Relaxed surfaces of CaIn2O4 (Fd-3m)

Miller indices refer to the conventional cell with roughly a = 9.3 Å. A slab's termination, or an adsorbate's site, needn't be the most stable one. Unless it was free, the lattice is the bulk crystal's, which may come from another functional.

A (100) slab (12 Ca, 24 In and 48 O atoms), relaxed in r2SCAN+rVV10 with the first 30 atoms held:
84
Lattice="6.5435 0 0 0 13.0869 0 0 0 28.9008" pbc="T T F"
Ca 3.272 4.908 12.137
Ca 3.272 11.451 12.137
O 1.454 1.636 13.165
O 5.089 1.636 13.165
O 1.454 8.179 13.165
O 5.089 8.179 13.165
In 0 0 13.294
In 0 3.272 13.294
In 0 6.543 13.294
In 0 9.815 13.294
O 1.454 4.908 13.422
O 5.089 4.908 13.422
O 1.454 11.451 13.422
O 5.089 11.451 13.422
Ca 3.272 1.636 14.45
Ca 3.272 8.179 14.45
O 0 3.453 15.479
O 0 6.362 15.479
O 0 9.997 15.479
O 0 12.905 15.479
In 1.636 4.908 15.607
In 4.908 4.908 15.607
In 1.636 11.451 15.607
In 4.908 11.451 15.607
O 3.272 3.453 15.736
O 3.272 6.362 15.736
O 3.272 9.997 15.736
O 3.272 12.905 15.736
Ca 0 1.636 16.764
Ca 0 8.179 16.764
O 1.915 4.908 8.545
O 4.629 4.908 8.545
O 1.777 11.451 8.53
O 4.767 11.451 8.53
In 3.272 3.302 8.73
In 3.272 6.514 8.73
Ca 0 0.038 8.754
O 1.837 1.535 8.764
O 4.707 1.535 8.763
O 1.837 8.281 8.764
O 4.707 8.281 8.764
Ca 0 9.777 8.754
In 3.272 9.897 8.837
In 3.272 13.005 8.837
Ca 0 4.908 9.629
O 3.272 0.219 10.945
O 3.272 3.079 10.879
O 3.272 6.736 10.879
O 3.272 9.596 10.945
O 0 0.246 11.019
In 1.632 1.681 11.009
In 4.911 1.682 11.009
In 1.632 8.134 11.009
In 4.911 8.134 11.009
O 0 9.57 11.019
O 0 3.143 11.099
O 0 6.672 11.099
O 4.621 11.451 17.724
O 1.815 4.908 17.839
O 4.783 4.908 17.816
In 3.235 0.012 17.891
In 3.235 9.803 17.891
O 1.855 1.634 17.978
O 4.736 1.557 17.996
In 3.309 3.302 17.966
In 3.309 6.513 17.966
O 1.855 8.181 17.978
O 4.736 8.259 17.996
O 1.752 11.451 17.975
Ca 6.245 11.451 19.098
Ca 0.003 4.908 19.304
In 5.018 1.543 20.134
In 1.669 1.675 20.131
O 3.351 2.912 20.119
O 3.352 6.903 20.119
In 1.669 8.14 20.132
In 5.018 8.272 20.134
O 3.403 0.088 20.156
O 3.403 9.727 20.156
O 0.007 2.91 20.31
O 0.007 6.905 20.311
O 0.293 0.077 20.401
O 0.293 9.738 20.401
Ca 2.124 11.451 20.694

A (311) slab (16 Ca, 32 In and 64 O atoms), relaxed in r2SCAN+rVV10:
112
Lattice="11.3336 0 0 3.7779 12.5298 0 0 0 26.1806" pbc="T T F"
In 6.939 6.436 7.911
O 7.806 4.644 8.087
O 8.661 7.443 8.072
O 7.817 1.249 8.164
O 2.971 7.69 8.249
O 10.571 10.253 8.161
O 0.991 1.381 8.435
O 1.931 4.49 8.399
Ca 10.093 1.829 8.493
Ca 12.134 8.548 8.497
O 3.9 10.856 8.516
In 3.501 5.778 8.912
In 4.516 8.925 8.945
In 2.653 2.55 8.971
In 9.514 5.67 8.981
In 11.513 11.894 8.956
In 5.582 12.051 9.005
Ca 6.665 2.886 9.064
O 5.447 6.89 9.148
Ca 8.734 9.51 9.097
O 3.581 0.662 9.326
O 4.489 3.848 9.452
O 6.446 9.952 9.465
O 11.235 6.72 9.639
O 10.344 3.849 9.654
O 9.603 0.359 10.033
O 12.554 10.073 10.002
In 12.23 4.84 10.277
In 14.296 11.08 10.565
O 2.801 5.84 10.921
O 8.653 5.949 10.928
O 1.973 3.085 10.958
O 4.045 9.155 11.001
O 4.878 11.95 11.042
O 10.622 12.151 10.954
O 7.597 2.804 11.141
O 9.571 9.098 11.194
Ca 4.692 0.295 11.251
Ca 6.541 6.577 11.314
In 3.793 4.025 11.627
In 9.359 3.982 11.668
In 10.372 7.15 11.69
In 5.839 10.154 11.664
In 8.492 0.836 11.78
In 11.386 10.249 11.791
Ca 0.796 1.44 11.897
O 11.152 5.172 12.133
Ca 2.804 7.716 12.142
O 4.697 2.208 12.413
O 13.127 11.418 12.432
O 10.094 2.148 12.49
O 5.548 5.007 12.47
O 12.031 8.269 12.497
O 6.727 8.375 12.544
O 7.559 11.194 12.483
In 6.546 3.141 13.038
In 8.566 9.389 13.143
O 8.385 4.155 13.636
O 1.985 1.111 13.749
O 7.552 1.336 13.698
O 3.081 4.261 13.684
O 9.563 7.523 13.711
O 5.018 10.382 13.691
O 10.415 10.322 13.768
Ca 12.308 4.814 14.038
O 3.959 7.358 14.047
Ca 14.315 11.09 14.284
In 3.726 2.281 14.39
In 6.619 11.694 14.4
In 9.272 2.376 14.516
In 4.739 5.38 14.491
In 5.753 8.547 14.512
In 11.318 8.505 14.553
Ca 8.571 5.953 14.867
Ca 10.42 12.235 14.929
O 5.54 3.432 14.987
O 7.515 9.725 15.039
O 10.234 0.58 15.138
O 4.489 0.379 15.226
O 11.066 3.375 15.18
O 13.138 9.444 15.223
O 6.459 6.581 15.252
O 12.31 6.69 15.259
In 0.816 1.45 15.616
In 2.882 7.69 15.903
O 5.508 12.171 16.148
O 2.557 2.457 16.178
O 3.877 5.81 16.541
O 4.768 8.681 16.527
O 8.666 2.578 16.716
O 10.622 8.682 16.728
O 11.53 11.868 16.855
O 9.664 5.639 17.033
Ca 6.377 3.019 17.083
Ca 8.446 9.643 17.117
In 9.529 0.479 17.176
In 3.598 0.635 17.224
In 10.595 3.604 17.235
In 5.597 6.86 17.199
In 12.459 9.98 17.209
In 11.61 6.752 17.269
O 11.212 1.673 17.665
Ca 2.978 3.982 17.684
Ca 5.019 10.701 17.687
O 14.12 11.149 17.745
O 13.18 8.039 17.782
O 12.14 4.84 17.931
O 4.541 2.277 18.02
O 7.295 11.281 18.016
O 6.45 5.087 18.109
O 7.306 7.886 18.093
In 8.172 6.094 18.27

A (100) slab (20 Ca, 40 In and 80 O atoms), relaxed in r2SCAN+rVV10 with the first 54 atoms held:
140
Lattice="6.5435 0 0 0 13.0869 0 0 0 38.1546" pbc="T T F"
O 0 3.453 15.479
O 0 6.362 15.479
O 0 9.997 15.479
O 0 12.905 15.479
In 1.636 4.908 15.607
In 4.908 4.908 15.607
In 1.636 11.451 15.607
In 4.908 11.451 15.607
O 3.272 3.453 15.736
O 3.272 6.362 15.736
O 3.272 9.997 15.736
O 3.272 12.905 15.736
Ca 0 1.636 16.764
Ca 0 8.179 16.764
O 1.818 4.908 17.792
O 4.726 4.908 17.792
O 1.818 11.451 17.792
O 4.726 11.451 17.792
In 3.272 0 17.921
In 3.272 3.272 17.921
In 3.272 6.543 17.921
In 3.272 9.815 17.921
O 1.818 1.636 18.049
O 4.726 1.636 18.049
O 1.818 8.179 18.049
O 4.726 8.179 18.049
Ca 0 4.908 19.077
Ca 0 11.451 19.077
O 3.272 0.182 20.106
O 3.272 3.09 20.106
O 3.272 6.725 20.106
O 3.272 9.634 20.106
In 1.636 1.636 20.234
In 4.908 1.636 20.234
In 1.636 8.179 20.234
In 4.908 8.179 20.234
O 0 0.182 20.363
O 0 3.09 20.363
O 0 6.725 20.363
O 0 9.634 20.363
Ca 3.272 4.908 21.391
Ca 3.272 11.451 21.391
O 1.454 1.636 22.419
O 5.089 1.636 22.419
O 1.454 8.179 22.419
O 5.089 8.179 22.419
In 0 0 22.548
In 0 3.272 22.548
In 0 6.543 22.548
In 0 9.815 22.548
O 1.454 4.908 22.676
O 5.089 4.908 22.676
O 1.454 11.451 22.676
O 5.089 11.451 22.676
O 4.628 4.908 8.549
O 1.777 11.451 8.544
O 4.766 11.451 8.544
O 1.915 4.908 8.55
In 3.272 3.302 8.739
In 3.272 6.514 8.739
Ca 0 0.043 8.755
O 1.838 1.536 8.779
O 4.706 1.536 8.779
O 1.838 8.279 8.779
O 4.706 8.279 8.779
Ca 0 9.773 8.756
In 3.272 9.898 8.857
In 3.272 13.005 8.857
Ca 0 4.908 9.631
O 3.272 3.085 10.89
O 3.272 6.731 10.89
O 3.272 0.223 10.965
O 0 0.251 11.015
In 1.634 1.689 11.025
In 4.91 1.689 11.025
In 1.634 8.127 11.025
In 4.91 8.127 11.025
O 0 9.564 11.014
O 3.272 9.593 10.965
O 0 3.151 11.109
O 0 6.665 11.109
Ca 3.272 4.908 12.151
Ca 3.272 11.451 12.162
O 1.44 1.637 13.183
O 5.103 1.637 13.183
O 1.44 8.179 13.183
O 5.103 8.179 13.183
In 0 3.286 13.301
In 0 6.529 13.301
In 0 9.83 13.254
In 0 13.072 13.254
O 1.463 4.908 13.435
O 5.081 4.908 13.435
O 1.445 11.451 13.421
O 5.099 11.451 13.421
Ca 3.272 1.633 14.459
Ca 3.272 8.183 14.459
Ca 3.27 1.6 23.715
Ca 3.27 8.215 23.715
O 6.492 3.46 24.737
O 6.492 6.355 24.737
O 0.03 10.007 24.722
O 0.03 12.895 24.722
In 4.833 4.908 24.793
O 3.17 3.464 24.944
In 1.559 4.908 24.879
O 3.17 6.351 24.944
In 1.663 11.451 24.912
In 4.942 11.451 24.889
O 3.31 10.008 25.042
O 3.31 12.894 25.042
Ca 0.045 1.613 25.985
Ca 0.045 8.202 25.985
O 4.602 4.908 26.915
In 3.24 3.254 27.106
In 3.24 6.561 27.106
O 1.846 11.451 27.126
O 4.831 11.451 27.098
O 1.88 1.622 27.225
O 4.769 1.725 27.224
O 1.747 4.907 27.239
O 4.768 8.09 27.224
O 1.88 8.193 27.225
In 3.352 9.847 27.249
In 3.352 13.055 27.249
Ca 6.217 4.907 28.309
Ca 0.039 11.451 28.597
O 3.388 0.376 29.382
In 1.694 1.608 29.376
In 5.05 1.75 29.368
O 3.416 3.191 29.374
O 3.416 6.624 29.374
In 5.05 8.065 29.368
In 1.694 8.207 29.376
O 3.387 9.439 29.382
O 0.036 0.375 29.571
O 0.294 3.201 29.619
O 0.294 6.614 29.619
O 0.035 9.44 29.571
Ca 2.11 4.908 29.877
